Relaxed point defects in MgIn4ON4 (Cmc21)

Each is one defect in a periodic cell, named by the atoms that it adds and removes. Nearby atoms may have rearranged, and its site needn't be the most stable one. Unless it was free, the lattice is the bulk crystal's, which may come from another functional.

O in place of one Mg atom (In48Mg11N48O13, charge -1, atomic moments summing to 0.8 μB), loosely relaxed in r2SCAN+rVV10:
120
Lattice="10.5125 0 0 0 0 -11.2257 5.2563 15.0878 0" pbc="T T T"
Mg 3.524 7.976 -11.2
Mg 6.989 7.974 -11.202
In 8.659 11.038 -11.213
In 12.362 11.041 -11.212
In 10.512 14.077 -11.22
O 10.499 8.947 -10.946
N 3.51 2.055 -9.096
N 7.006 2.055 -9.096
N 10.514 2.087 -9.096
N 5.257 5.196 -9.096
N 8.742 5.2 -9.117
N 12.285 5.2 -9.117
O 3.517 7.945 -9.109
O 6.998 7.944 -9.11
N 5.257 10.965 -9.077
N 8.763 10.963 -9.088
N 12.266 10.965 -9.087
N 10.512 14.047 -9.07
N 7.013 14.061 -9.081
N 14.011 14.061 -9.079
In 3.507 4.135 -8.495
In 7.008 4.135 -8.496
In 10.514 4.187 -8.51
In 1.749 1.038 -8.439
In 5.258 1.021 -8.434
In 8.768 1.038 -8.439
Mg 5.257 7.102 -8.397
In 10.516 9.906 -8.436
In 3.503 9.966 -8.368
In 7.012 9.965 -8.371
In 5.257 13.022 -8.421
In 8.76 13.011 -8.398
In 12.264 13.011 -8.396
Mg 8.702 7.068 -8.318
Mg 12.326 7.068 -8.317
O 10.514 7.829 -8.215
N 1.751 1.021 -6.286
N 5.258 0.996 -6.285
N 8.765 1.021 -6.285
N 3.523 4.091 -6.332
N 6.991 4.09 -6.332
N 10.513 4.126 -6.346
O 5.257 7.135 -6.338
O 8.622 7.09 -6.264
O 12.404 7.09 -6.264
N 10.512 9.966 -6.256
N 5.255 13.014 -6.271
N 8.746 13.005 -6.251
N 3.508 9.899 -6.244
N 7.003 9.899 -6.248
N 12.278 13.004 -6.249
Mg 10.513 7.93 -5.986
In 3.514 2.059 -5.635
In 7.003 2.058 -5.634
In 10.515 2.085 -5.645
In 1.771 5.068 -5.603
In 5.258 5.097 -5.599
In 8.744 5.068 -5.604
Mg 3.552 7.971 -5.575
Mg 6.962 7.972 -5.576
In 8.764 10.931 -5.613
In 12.259 10.93 -5.608
In 5.256 10.952 -5.626
In 10.512 14.044 -5.625
In 7.001 14.067 -5.619
In 14.022 14.067 -5.619
O 10.512 7.839 -3.63
N 3.512 2.058 -3.484
N 7.002 2.057 -3.483
N 10.513 2.061 -3.491
N 8.749 5.123 -3.5
N 12.274 5.126 -3.499
N 5.256 5.185 -3.47
O 3.556 7.946 -3.546
O 6.957 7.946 -3.548
N 5.253 10.961 -3.463
N 10.51 14.047 -3.474
N 7.009 14.051 -3.464
N 14.011 14.05 -3.464
N 8.774 10.925 -3.428
N 12.241 10.922 -3.421
Mg 8.724 7.059 -2.875
Mg 12.3 7.061 -2.872
In 10.505 9.796 -2.869
In 1.754 1.029 -2.83
In 5.257 1.013 -2.823
In 8.762 1.028 -2.83
In 3.51 4.13 -2.825
In 7.003 4.129 -2.824
In 10.512 4.138 -2.844
In 3.509 9.938 -2.764
In 6.998 9.938 -2.766
In 5.254 13.013 -2.804
In 8.765 12.999 -2.826
In 12.256 12.999 -2.824
Mg 5.257 7.095 -2.748
O 8.39 7.039 -0.941
O 12.63 7.043 -0.936
N 1.743 1.039 -0.676
N 5.258 1.015 -0.671
N 8.773 1.039 -0.676
N 3.507 4.103 -0.674
N 7.007 4.103 -0.674
N 10.513 4.164 -0.687
O 5.256 7.176 -0.688
N 5.256 13.025 -0.651
N 8.76 13.048 -0.673
N 12.265 13.054 -0.673
N 3.51 9.916 -0.633
N 7.001 9.914 -0.634
N 10.522 9.926 -0.625
In 3.507 2.076 -0.021
In 7.01 2.075 -0.021
In 10.514 2.121 -0.023
In 5.257 5.129 -0.003
In 8.758 5.219 -0.035
In 12.269 5.219 -0.034
In 5.255 10.965 -0.007
In 6.998 14.093 -0.008
In 14.026 14.094 -0.007

O in place of one In atom (In47Mg12N48O13, charge +1, atomic moments summing to 1.5 μB), loosely relaxed in r2SCAN+rVV10:
120
Lattice="10.5125 0 0 0 0 -11.2257 5.2563 15.0878 0" pbc="T T T"
In 3.491 1.97 -11.218
In 6.962 1.987 -11.154
In 10.497 2.092 -11.217
In 12.181 5.185 -11.193
Mg 10.508 8.02 -11.199
In 8.736 5.215 -11.111
O 5.6 4.807 -10.889
N 5.511 4.958 -9.507
O 3.536 7.893 -9.156
O 7.029 7.902 -9.151
N 3.543 2.042 -9.079
N 10.529 2.092 -9.064
N 12.311 5.214 -9.074
O 10.527 7.936 -9.125
N 5.264 10.95 -9.128
N 8.765 10.959 -9.108
N 12.274 10.955 -9.109
N 7.012 14.063 -9.096
N 10.519 14.053 -9.085
N 14.03 14.052 -9.092
N 7.037 2.004 -9.031
N 8.835 5.217 -9.004
In 3.513 4.099 -8.557
Mg 5.29 7.092 -8.543
In 1.755 1.011 -8.425
In 5.275 0.984 -8.372
In 8.81 0.983 -8.391
In 7.192 4.034 -8.417
In 10.573 4.145 -8.402
Mg 8.783 7.138 -8.351
Mg 12.285 7.135 -8.393
In 3.519 9.955 -8.425
In 7.012 9.961 -8.42
In 10.52 9.983 -8.396
In 5.266 12.994 -8.441
In 8.76 13.007 -8.434
In 12.277 13.003 -8.433
O 5.269 7.093 -6.45
N 3.542 4.147 -6.393
N 1.757 1.036 -6.278
N 7.016 4.131 -6.294
O 8.766 7.139 -6.281
O 12.266 7.151 -6.328
N 3.51 9.882 -6.299
N 7.004 9.882 -6.295
N 10.512 9.886 -6.273
N 5.254 13.015 -6.289
N 8.758 13.011 -6.286
N 12.269 13.009 -6.283
N 5.276 1.027 -6.23
N 8.758 1.038 -6.24
N 10.508 4.14 -6.247
In 5.256 10.939 -5.664
In 8.753 10.935 -5.66
In 12.273 10.932 -5.661
In 3.511 2.085 -5.641
In 7.015 2.086 -5.556
In 10.521 2.073 -5.596
In 5.266 5.117 -5.582
In 12.291 5.123 -5.602
Mg 3.516 7.968 -5.629
Mg 6.999 7.971 -5.611
Mg 10.518 7.979 -5.573
In 10.513 14.039 -5.62
In 7.008 14.058 -5.632
In 14.015 14.054 -5.619
In 8.751 5.122 -5.509
O 3.483 7.946 -3.566
O 7 7.947 -3.552
N 3.492 2.107 -3.489
N 5.213 5.237 -3.467
N 12.236 5.208 -3.472
O 10.493 7.94 -3.508
N 5.244 10.974 -3.506
N 8.747 10.973 -3.504
N 12.262 10.973 -3.504
N 6.997 14.083 -3.48
N 10.505 14.075 -3.471
N 14.001 14.097 -3.467
N 10.497 2.101 -3.448
N 6.984 2.162 -3.379
N 8.685 5.191 -3.357
In 3.486 4.175 -2.853
In 1.743 1.043 -2.828
In 5.235 1.034 -2.834
In 8.744 1.055 -2.804
In 10.486 4.163 -2.819
Mg 8.734 7.148 -2.769
Mg 12.258 7.138 -2.799
In 3.5 9.97 -2.789
In 6.994 9.976 -2.789
In 10.505 9.994 -2.794
In 5.244 13.025 -2.834
In 8.746 13.022 -2.83
In 12.259 13.02 -2.822
In 6.894 4.22 -2.699
Mg 5.234 7.156 -2.737
O 5.255 7.388 -0.808
N 1.709 1.018 -0.669
N 5.245 1.006 -0.676
N 3.219 3.955 -0.739
N 10.416 4.156 -0.651
O 8.748 7.177 -0.692
O 12.241 7.171 -0.72
N 3.472 9.918 -0.666
N 7.027 9.935 -0.667
N 10.506 9.917 -0.67
N 5.238 13.017 -0.683
N 8.75 13.031 -0.678
N 12.261 13.029 -0.672
N 8.733 1.066 -0.647
N 6.76 4.227 -0.28
In 5.245 10.931 -0.067
Mg 3.559 7.964 -0.038
Mg 6.94 7.991 -0.032
In 8.76 10.962 -0.044
In 12.257 10.958 -0.045
In 6.986 14.042 -0.025
In 10.505 14.036 -0.014
In 14.013 14.064 -0.021

O in place of one In atom (In47Mg12N48O13, charge -1), loosely relaxed in r2SCAN+rVV10:
120
Lattice="10.5125 0 0 0 0 -11.2257 5.2563 15.0878 0" pbc="T T T"
In 6.955 2.052 -11.182
In 12.196 5.122 -11.216
Mg 10.518 8.001 -11.205
In 8.693 5.221 -11.098
O 5.563 4.726 -10.906
N 5.516 5.065 -9.438
O 3.547 7.891 -9.158
O 7.062 7.934 -9.152
N 3.533 2.035 -9.101
N 10.523 2.079 -9.075
N 12.318 5.195 -9.077
O 10.537 7.939 -9.122
N 5.266 10.943 -9.116
N 8.776 10.963 -9.092
N 12.281 10.951 -9.091
N 14.032 14.047 -9.08
N 7.009 14.05 -9.082
N 10.523 14.051 -9.078
N 7.04 2.009 -9.043
N 8.834 5.209 -8.982
In 3.617 4.139 -8.657
Mg 5.327 7.044 -8.591
In 1.765 1.024 -8.448
In 5.269 1.008 -8.403
In 8.798 0.998 -8.4
In 7.133 4.06 -8.432
In 10.582 4.141 -8.419
Mg 8.793 7.125 -8.353
Mg 12.296 7.107 -8.411
In 3.526 9.934 -8.419
In 7.02 9.962 -8.411
In 10.527 9.974 -8.387
In 5.264 12.991 -8.431
In 8.765 13.016 -8.425
In 12.277 13.007 -8.424
O 5.279 7.091 -6.451
N 3.546 4.143 -6.438
N 1.754 1.028 -6.292
N 7.016 4.123 -6.29
N 10.507 4.126 -6.259
O 8.774 7.141 -6.283
O 12.271 7.152 -6.346
N 3.514 9.877 -6.289
N 7.01 9.882 -6.283
N 10.516 9.882 -6.261
N 5.254 13.007 -6.276
N 8.761 13.008 -6.274
N 12.267 13.004 -6.272
N 5.277 1.025 -6.249
N 8.756 1.032 -6.24
In 3.51 2.101 -5.666
In 5.259 10.933 -5.65
In 7.01 2.09 -5.553
In 10.523 2.071 -5.598
In 1.793 5.1 -5.632
In 5.254 5.094 -5.578
Mg 3.523 7.951 -5.641
Mg 7.001 7.958 -5.619
Mg 10.527 7.965 -5.575
In 8.759 10.934 -5.647
In 12.278 10.929 -5.649
In 7.008 14.066 -5.627
In 10.513 14.054 -5.616
In 14.016 14.058 -5.612
In 8.752 5.105 -5.518
O 3.478 7.946 -3.575
O 7.006 7.949 -3.56
N 3.489 2.097 -3.52
N 5.195 5.224 -3.468
N 12.221 5.212 -3.514
O 10.493 7.946 -3.51
N 5.243 10.967 -3.492
N 8.749 10.971 -3.491
N 12.264 10.972 -3.491
N 6.994 14.079 -3.476
N 10.507 14.078 -3.466
N 14.002 14.095 -3.459
N 10.497 2.099 -3.45
N 6.984 2.171 -3.378
N 8.676 5.191 -3.375
In 1.75 1.054 -2.811
In 5.227 1.053 -2.825
In 8.74 1.065 -2.793
In 3.453 4.168 -2.776
In 10.484 4.173 -2.809
Mg 8.736 7.136 -2.769
Mg 12.254 7.116 -2.802
In 3.5 9.955 -2.775
In 6.995 9.966 -2.777
In 10.507 9.988 -2.781
In 5.244 13.026 -2.817
In 8.746 13.028 -2.819
In 12.258 13.026 -2.808
Mg 5.23 7.139 -2.748
In 6.881 4.24 -2.647
O 5.268 7.47 -0.846
N 1.69 0.975 -0.663
N 5.229 1.023 -0.671
N 3.215 3.992 -0.731
N 10.353 4.159 -0.652
O 8.757 7.204 -0.7
O 12.232 7.164 -0.733
N 3.458 9.907 -0.651
N 7.037 9.947 -0.657
N 10.511 9.913 -0.657
N 5.226 12.992 -0.668
N 8.754 13.027 -0.668
N 12.251 13.03 -0.657
N 8.724 1.05 -0.642
N 6.798 4.236 -0.279
In 5.24 10.911 -0.058
In 3.461 2.068 -0.04
In 10.497 2.1 -0.011
Mg 3.554 7.929 -0.048
Mg 6.954 7.995 -0.035
In 8.77 10.966 -0.029
In 12.255 10.962 -0.028
In 6.979 14.035 -0.015
In 10.496 14.071 -0.01
In 14.011 14.071 -0.013

N in place of one Mg atom (In48Mg11N49O12, charge +1), loosely relaxed in r2SCAN+rVV10:
120
Lattice="10.5125 0 0 0 0 -11.2257 5.2563 15.0878 0" pbc="T T T"
Mg 3.55 7.928 -11.182
Mg 6.968 7.929 -11.182
In 10.511 14.092 -11.22
In 8.514 11.091 -11.125
In 12.512 11.091 -11.124
N 3.503 2.075 -9.106
N 7.01 2.076 -9.105
N 10.512 2.099 -9.113
N 5.257 5.2 -9.098
N 8.754 5.228 -9.111
N 12.273 5.227 -9.11
O 3.52 7.946 -9.101
O 6.997 7.946 -9.101
N 5.256 10.974 -9.089
N 6.998 14.072 -9.099
N 10.512 14.076 -9.08
N 14.024 14.072 -9.098
N 8.784 10.964 -9.031
N 12.242 10.965 -9.03
In 1.745 1.061 -8.452
In 8.769 1.061 -8.452
In 3.499 4.155 -8.491
In 7.017 4.157 -8.491
In 10.514 4.19 -8.503
In 5.257 1.062 -8.439
Mg 5.258 7.09 -8.378
In 3.528 9.945 -8.363
In 6.985 9.946 -8.365
In 5.255 13.035 -8.412
In 8.755 13.08 -8.413
In 12.27 13.08 -8.411
Mg 8.72 7.093 -8.315
Mg 12.309 7.093 -8.315
O 10.515 7.957 -8.255
In 10.513 10.018 -8.185
N 1.746 1.038 -6.301
N 5.258 1.012 -6.292
N 8.768 1.037 -6.301
N 3.519 4.103 -6.332
N 6.994 4.103 -6.332
N 10.512 4.143 -6.34
O 5.258 7.145 -6.325
O 8.648 7.104 -6.269
O 12.38 7.103 -6.269
N 6.988 9.884 -6.252
N 5.255 13.01 -6.263
N 8.743 13.061 -6.275
N 12.279 13.061 -6.274
N 3.525 9.884 -6.249
N 10.512 9.987 -5.974
Mg 10.514 7.873 -5.945
In 10.513 2.104 -5.653
In 3.51 2.073 -5.644
In 7.006 2.073 -5.644
In 1.772 5.07 -5.596
In 5.257 5.095 -5.598
In 8.741 5.071 -5.596
Mg 3.542 7.952 -5.569
Mg 6.973 7.952 -5.569
In 5.257 10.954 -5.609
In 8.64 11.04 -5.649
In 12.383 11.039 -5.648
In 6.985 14.108 -5.618
In 10.511 14.08 -5.612
In 14.037 14.106 -5.616
O 10.515 7.825 -3.62
In 10.511 9.877 -3.557
N 3.509 2.061 -3.495
N 7.002 2.061 -3.495
N 10.512 2.069 -3.501
N 8.748 5.14 -3.491
N 12.273 5.14 -3.492
N 5.255 5.185 -3.474
O 3.545 7.946 -3.534
O 6.972 7.946 -3.534
N 10.508 14.044 -3.462
N 7.008 14.054 -3.464
N 14.008 14.055 -3.463
N 5.254 10.949 -3.447
N 8.72 10.958 -3.444
N 12.3 10.958 -3.442
In 10.511 4.144 -2.852
In 1.751 1.044 -2.843
In 5.257 1.033 -2.835
In 8.761 1.044 -2.843
In 3.509 4.132 -2.835
In 7.002 4.132 -2.835
Mg 5.258 7.083 -2.757
Mg 8.722 7.059 -2.843
Mg 12.307 7.058 -2.843
In 3.514 9.923 -2.759
In 6.996 9.923 -2.759
In 5.253 13.017 -2.82
In 8.76 13.019 -2.812
In 12.258 13.02 -2.812
O 12.601 7.049 -0.892
O 8.432 7.053 -0.892
N 1.746 1.038 -0.69
N 5.258 1.007 -0.684
N 8.767 1.037 -0.69
N 3.506 4.098 -0.686
N 7.007 4.1 -0.685
N 10.512 4.158 -0.697
O 5.259 7.157 -0.699
N 5.254 13.007 -0.664
N 8.768 13.016 -0.653
N 12.253 13.014 -0.653
N 3.511 9.873 -0.619
N 7 9.874 -0.618
N 10.519 9.372 -0.316
N 10.516 8.264 -0.056
In 3.508 2.076 -0.029
In 7.008 2.078 -0.029
In 10.513 2.123 -0.036
In 5.257 5.102 0
In 8.758 5.188 -0.025
In 12.269 5.186 -0.025
In 5.255 10.963 -0.013
In 6.979 14.116 -0.02
In 14.042 14.115 -0.02

N in place of one Mg atom (In48Mg11N49O12, charge -1), loosely relaxed in r2SCAN+rVV10:
120
Lattice="10.5125 0 0 0 0 -11.2257 5.2563 15.0878 0" pbc="T T T"
Mg 3.554 7.996 -11.197
Mg 6.953 7.997 -11.197
N 10.515 7.422 -11.045
N 10.514 8.474 -10.659
N 8.799 10.959 -9.176
N 12.228 10.961 -9.171
N 3.507 2.088 -9.11
N 7.005 2.089 -9.11
N 10.512 2.114 -9.117
N 5.255 5.229 -9.097
N 8.745 5.243 -9.104
N 12.277 5.241 -9.104
O 3.51 7.97 -9.102
O 7.002 7.969 -9.103
N 5.256 10.989 -9.113
N 7.008 14.084 -9.116
N 10.511 14.073 -9.114
N 14.014 14.084 -9.115
In 5.257 1.043 -8.461
In 1.747 1.059 -8.468
In 8.765 1.06 -8.467
In 3.505 4.166 -8.492
In 7.006 4.167 -8.492
In 10.511 4.205 -8.509
In 5.256 13.046 -8.453
In 8.759 13.025 -8.473
In 12.264 13.025 -8.471
Mg 5.256 7.134 -8.389
In 3.488 10.007 -8.415
In 7.026 10.007 -8.421
Mg 8.706 7.106 -8.278
Mg 12.32 7.104 -8.278
In 10.513 10.021 -8.298
O 10.513 7.912 -8.15
N 5.256 1.027 -6.31
N 1.747 1.054 -6.313
N 8.763 1.053 -6.314
N 3.519 4.129 -6.328
N 6.989 4.129 -6.329
N 10.51 4.16 -6.344
O 5.256 7.175 -6.332
N 3.497 9.929 -6.285
N 7.013 9.927 -6.292
N 5.255 13.037 -6.303
N 8.744 13.036 -6.319
N 12.276 13.036 -6.316
O 8.636 7.132 -6.235
O 12.389 7.131 -6.234
N 10.511 10.022 -6.171
Mg 10.513 7.988 -5.99
In 3.51 2.087 -5.655
In 7.001 2.087 -5.655
In 10.511 2.112 -5.659
In 5.257 10.97 -5.664
In 7.004 14.096 -5.661
In 10.51 14.066 -5.668
In 14.017 14.095 -5.661
In 5.255 5.134 -5.593
In 8.744 5.099 -5.593
In 12.278 5.097 -5.593
Mg 3.546 8.011 -5.572
Mg 6.965 8.011 -5.573
In 8.738 10.989 -5.605
In 12.282 10.989 -5.601
N 3.507 2.101 -3.504
N 7.004 2.102 -3.504
N 10.511 2.111 -3.506
N 5.254 5.229 -3.467
N 8.754 5.191 -3.492
N 12.265 5.191 -3.491
O 3.557 7.994 -3.548
O 6.953 7.995 -3.549
N 5.254 10.994 -3.498
N 8.751 10.998 -3.455
N 7.003 14.1 -3.506
N 10.51 14.085 -3.513
N 14.017 14.099 -3.507
O 10.511 8.006 -3.362
N 12.267 10.996 -3.448
In 1.75 1.068 -2.852
In 5.256 1.054 -2.854
In 8.762 1.068 -2.853
In 5.254 13.05 -2.851
In 3.503 4.173 -2.833
In 7.005 4.173 -2.833
In 10.51 4.183 -2.843
Mg 8.714 7.127 -2.829
Mg 12.307 7.127 -2.828
In 3.511 9.989 -2.78
In 6.998 9.99 -2.777
In 8.753 13.063 -2.84
In 12.267 13.063 -2.842
Mg 5.255 7.139 -2.745
In 10.507 10.015 -2.686
O 8.278 6.988 -0.929
O 12.742 6.986 -0.929
N 1.74 1.042 -0.697
N 5.255 1.014 -0.702
N 8.767 1.042 -0.697
N 3.522 4.09 -0.685
N 6.986 4.093 -0.685
N 10.509 4.172 -0.685
O 5.254 7.196 -0.681
N 5.252 13.032 -0.699
N 8.752 13.041 -0.689
N 12.265 13.042 -0.691
N 3.467 9.937 -0.646
N 7.04 9.939 -0.641
In 8.848 10.961 -0.117
In 12.178 10.964 -0.112
In 3.509 2.068 -0.039
In 7 2.07 -0.039
In 10.51 2.123 -0.046
In 5.254 5.143 -0.008
In 8.73 5.184 -0.025
In 12.292 5.181 -0.026
In 5.252 10.982 -0.043
In 6.996 14.086 -0.045
In 10.508 14.077 -0.04
In 14.021 14.087 -0.044

N in place of one In atom (In47Mg12N49O12, charge +2), loosely relaxed in r2SCAN+rVV10:
120
Lattice="10.5125 0 0 0 0 -11.2257 5.2563 15.0878 0" pbc="T T T"
In 3.556 1.966 -11.191
In 6.964 1.96 -11.188
In 10.514 2.108 -11.181
In 1.81 5.197 -11.158
In 8.703 5.196 -11.155
Mg 10.508 7.993 -11.192
N 5.259 4.497 -10.98
N 5.258 4.887 -9.707
O 3.507 7.893 -9.164
O 7 7.891 -9.164
N 3.523 2.042 -9.07
N 6.992 2.039 -9.067
N 8.748 5.199 -9.055
N 12.274 5.2 -9.057
O 10.509 7.917 -9.119
N 5.253 10.97 -9.139
N 8.755 10.954 -9.121
N 12.262 10.953 -9.121
N 7.006 14.082 -9.1
N 10.509 14.054 -9.081
N 14.014 14.081 -9.1
N 10.514 2.108 -9.033
Mg 5.253 7.09 -8.587
In 3.447 4.08 -8.485
In 7.064 4.078 -8.481
In 5.254 13.015 -8.451
In 1.74 1.015 -8.399
In 5.257 0.98 -8.363
In 8.777 1.014 -8.398
In 10.512 4.167 -8.389
Mg 8.752 7.129 -8.37
Mg 12.268 7.13 -8.372
In 3.513 9.963 -8.437
In 6.995 9.961 -8.437
In 10.51 9.977 -8.404
In 8.745 13.001 -8.441
In 12.275 13.001 -8.442
O 5.254 7.084 -6.488
N 3.522 4.143 -6.34
N 6.989 4.142 -6.337
O 8.752 7.118 -6.292
O 12.267 7.119 -6.293
N 3.509 9.886 -6.311
N 6.996 9.885 -6.312
N 10.508 9.876 -6.281
N 5.254 13.031 -6.298
N 8.75 13.009 -6.293
N 12.27 13.008 -6.293
N 5.258 1.032 -6.217
N 1.766 1.051 -6.25
N 8.751 1.05 -6.248
N 10.512 4.171 -6.217
In 8.749 10.929 -5.672
In 12.268 10.929 -5.673
In 5.253 10.951 -5.679
In 3.511 2.093 -5.581
In 7.006 2.092 -5.579
In 10.515 2.084 -5.603
In 5.256 5.135 -5.59
Mg 3.519 7.975 -5.635
Mg 6.988 7.974 -5.635
Mg 10.509 7.968 -5.581
In 10.51 14.027 -5.634
In 7.009 14.061 -5.628
In 14.011 14.059 -5.627
In 1.786 5.116 -5.506
In 8.726 5.115 -5.502
O 3.5 7.949 -3.566
O 7.008 7.949 -3.565
N 10.513 2.106 -3.453
N 5.255 5.275 -3.488
O 10.51 7.909 -3.51
N 5.253 10.989 -3.518
N 8.755 10.966 -3.514
N 12.261 10.965 -3.514
N 7.014 14.101 -3.473
N 10.509 14.058 -3.486
N 14.005 14.099 -3.472
N 3.523 2.146 -3.403
N 6.991 2.145 -3.401
N 1.807 5.167 -3.33
N 8.701 5.167 -3.327
In 5.257 0.998 -2.845
In 1.754 1.055 -2.823
In 8.761 1.053 -2.822
In 10.511 4.148 -2.786
Mg 8.734 7.145 -2.778
Mg 12.286 7.146 -2.778
In 3.509 9.983 -2.805
In 6.999 9.982 -2.805
In 10.509 9.978 -2.806
In 5.254 13.039 -2.842
In 8.752 13.011 -2.835
In 12.266 13.01 -2.834
In 3.62 4.193 -2.743
In 6.889 4.192 -2.742
Mg 5.253 7.174 -2.73
O 5.252 7.305 -0.776
N 5.258 0.975 -0.691
N 1.757 1.1 -0.659
N 8.761 1.094 -0.658
O 8.733 7.152 -0.703
O 12.285 7.155 -0.702
N 3.491 9.928 -0.68
N 7.016 9.927 -0.68
N 10.508 9.893 -0.679
N 8.748 13.027 -0.682
N 12.271 13.025 -0.681
N 5.256 13.058 -0.689
N 10.512 4.182 -0.615
N 4.075 4.231 -0.392
N 6.438 4.224 -0.389
In 8.758 10.949 -0.055
In 12.26 10.947 -0.055
In 5.253 10.963 -0.075
Mg 3.577 7.985 -0.036
Mg 6.928 7.984 -0.036
In 10.511 14.007 -0.005
In 7.008 14.078 -0.027
In 14.013 14.073 -0.026

N in place of one In atom (In47Mg12N49O12, charge +1, atomic moments summing to 0.7 μB), loosely relaxed in r2SCAN+rVV10:
120
Lattice="10.5125 0 0 0 0 -11.2257 5.2563 15.0878 0" pbc="T T T"
In 3.56 1.967 -11.188
In 6.968 1.994 -11.202
In 10.513 2.112 -11.19
In 1.835 5.178 -11.187
In 8.675 5.178 -11.17
Mg 10.507 7.983 -11.193
N 5.265 4.499 -10.978
N 5.263 4.915 -9.706
O 3.509 7.895 -9.162
O 7 7.895 -9.161
N 3.52 2.032 -9.064
N 6.994 2.041 -9.073
N 8.743 5.194 -9.062
N 12.28 5.194 -9.076
O 10.509 7.916 -9.118
N 5.254 10.966 -9.131
N 8.757 10.952 -9.114
N 12.261 10.951 -9.115
N 7.004 14.077 -9.095
N 10.509 14.052 -9.076
N 14.013 14.077 -9.095
N 10.514 2.102 -9.039
Mg 5.255 7.087 -8.584
In 3.471 4.086 -8.506
In 7.045 4.086 -8.49
In 1.74 1.016 -8.398
In 5.261 0.986 -8.366
In 8.772 1.018 -8.403
In 10.514 4.168 -8.411
Mg 8.751 7.12 -8.378
Mg 12.269 7.118 -8.384
In 3.511 9.959 -8.432
In 6.996 9.959 -8.431
In 10.51 9.971 -8.401
In 5.252 13.015 -8.447
In 8.745 13.003 -8.437
In 12.273 13.001 -8.438
O 5.254 7.089 -6.489
N 3.523 4.147 -6.354
N 8.749 1.051 -6.25
N 6.987 4.146 -6.341
O 8.753 7.124 -6.301
O 12.267 7.125 -6.307
N 3.509 9.886 -6.305
N 6.996 9.885 -6.304
N 10.509 9.877 -6.275
N 5.253 13.031 -6.292
N 8.75 13.009 -6.287
N 12.268 13.008 -6.288
N 5.257 1.034 -6.216
N 1.766 1.051 -6.246
N 10.512 4.171 -6.237
In 8.75 10.931 -5.666
In 12.268 10.93 -5.667
In 5.253 10.952 -5.673
In 3.51 2.103 -5.582
In 7.005 2.099 -5.581
In 10.513 2.09 -5.608
In 5.252 5.131 -5.589
Mg 3.517 7.971 -5.637
Mg 6.989 7.971 -5.634
Mg 10.51 7.965 -5.585
In 10.509 14.034 -5.63
In 7.008 14.065 -5.624
In 14.01 14.065 -5.626
In 1.786 5.114 -5.52
In 8.728 5.113 -5.515
O 7.008 7.95 -3.565
O 3.498 7.95 -3.568
N 10.513 2.107 -3.457
N 5.251 5.27 -3.488
O 10.509 7.912 -3.513
N 5.253 10.988 -3.511
N 8.756 10.966 -3.507
N 12.261 10.964 -3.508
N 7.014 14.101 -3.468
N 10.509 14.06 -3.482
N 14.005 14.098 -3.471
N 3.524 2.155 -3.403
N 6.993 2.15 -3.404
N 1.805 5.17 -3.349
N 8.702 5.169 -3.343
In 5.257 1.007 -2.839
In 1.756 1.062 -2.821
In 8.761 1.058 -2.82
In 10.511 4.154 -2.788
Mg 8.735 7.14 -2.777
Mg 12.283 7.141 -2.779
In 3.508 9.98 -2.799
In 6.999 9.98 -2.798
In 10.509 9.976 -2.8
In 5.253 13.041 -2.836
In 8.753 13.014 -2.827
In 12.265 13.013 -2.829
In 3.612 4.204 -2.713
In 6.892 4.2 -2.728
Mg 5.252 7.169 -2.735
O 5.249 7.312 -0.785
N 5.267 0.969 -0.686
N 1.759 1.094 -0.658
N 8.761 1.086 -0.659
O 8.733 7.156 -0.704
O 12.28 7.166 -0.706
N 3.492 9.925 -0.674
N 7.015 9.924 -0.673
N 10.506 9.89 -0.672
N 8.749 13.024 -0.674
N 12.272 13.018 -0.677
N 5.255 13.053 -0.683
N 10.507 4.185 -0.62
N 4.084 4.176 -0.374
N 6.453 4.239 -0.393
In 12.259 10.943 -0.05
In 5.253 10.961 -0.069
Mg 3.572 7.979 -0.036
Mg 6.929 7.976 -0.036
In 8.758 10.947 -0.049
In 10.514 14.01 -0.002
In 7.007 14.08 -0.023
In 14.011 14.076 -0.024
